Relaxed crystal structures

CeCrGe3 (P63/mmc), relaxed in r2SCAN:
{"group": "P6_3/mmc", "cell": {"a": 6.151, "c": 5.874}, "sites": [["Ce", "2c", "1/3", "2/3", 0.25], ["Cr", "2a", 0, 0, 0], ["Ge", "6h", 0.8047, 0.6094, 0.25]]}
